Relaxed structures: P63/mmc Hf(10-10) on P63mc GaN(10-10)

1 cell of Hf(10-10) on 1 of GaN(10-10), with [1-210] along [1-210]; the film is strained by +3.2% and +0.0% in the plane and −0.6% along its normal. The learned potential PET-MAD placed the film on the substrate, for up to three pairs of terminations. DFT then relaxed up to 6 Å on each side of the interface, with the rest of the substrate held and the rest of the film rigid, and the same atoms of each slab alone.

The interface (14 Ga, 10 Hf and 14 N atoms), relaxed in r2SCAN+rVV10:
38
Lattice="3.1824 0 0 0 5.1828 0 0 0 44.8" pbc="T T F"
N 0.001 3.224 6.846
Ga 3.181 5.015 7.109
N 1.591 0.658 7.724
Ga 1.593 2.605 7.65
N 1.592 3.223 9.57
Ga 1.59 5.163 9.624
N 3.181 0.646 10.488
Ga 0.001 2.606 10.478
Ga 0 0 12.327
N 0 3.23 12.327
N 1.591 0.639 13.245
Ga 1.591 2.591 13.245
Ga 1.591 0 15.083
N 1.591 3.23 15.083
N 0 0.639 16.001
Ga 0 2.591 16.001
Ga 0 0 17.839
N 0 3.23 17.839
N 1.591 0.639 18.757
Ga 1.591 2.591 18.757
N 1.592 3.227 20.603
Ga 1.592 5.176 20.579
N 0.001 0.641 21.48
Ga 0.001 2.588 21.532
Ga 0.001 0.003 23.293
N 0.001 3.249 23.366
N 1.592 0.679 24.169
Ga 1.593 2.71 24.409
Hf 1.594 0.413 26.166
Hf 0.003 3.005 27.095
Hf 0.003 0.392 28.865
Hf 1.594 2.989 29.751
Hf 1.595 0.402 31.582
Hf 0.004 2.993 32.495
Hf 3.181 0.403 34.327
Hf 1.589 3 35.244
Hf 1.585 0.404 37.017
Hf 3.172 3 37.865

The slab of P63mc GaN(10-10) alone (14 Ga and 14 N atoms), relaxed in r2SCAN+rVV10:
28
Lattice="3.1824 0 0 0 5.1828 0 0 0 30.72" pbc="T T F"
N 0.001 3.224 6.662
Ga 3.181 5.015 6.926
N 1.591 0.658 7.541
Ga 1.593 2.605 7.467
N 1.592 3.223 9.387
Ga 1.59 5.163 9.441
N 3.181 0.646 10.305
Ga 0.001 2.606 10.295
Ga 0 0 12.143
N 0 3.23 12.143
N 1.591 0.639 13.062
Ga 1.591 2.591 13.062
Ga 1.591 0 14.899
N 1.591 3.23 14.899
N 0 0.639 15.818
Ga 0 2.591 15.818
Ga 0 0 17.655
N 0 3.23 17.655
N 1.591 0.639 18.574
Ga 1.591 2.591 18.574
Ga 1.591 0.015 20.425
N 1.591 3.239 20.412
N 0 0.637 21.325
Ga 0 2.575 21.283
N 0 3.259 23.177
Ga 0 0.023 23.255
Ga 1.591 2.436 23.805
N 1.591 0.644 24.049

The strained slab of P63/mmc Hf(10-10) alone (10 Hf atoms), relaxed in r2SCAN+rVV10:
10
Lattice="3.1824 0 0 0 5.1828 0 0 0 25.6" pbc="T T F"
Hf 1.605 0.405 6.985
Hf 0.012 2.991 7.842
Hf 0.013 0.4 9.595
Hf 1.604 2.989 10.511
Hf 1.606 0.399 12.342
Hf 0.015 2.99 13.256
Hf 0.009 0.4 15.087
Hf 1.6 2.996 16.005
Hf 1.595 0.401 17.778
Hf 0.001 2.997 18.626
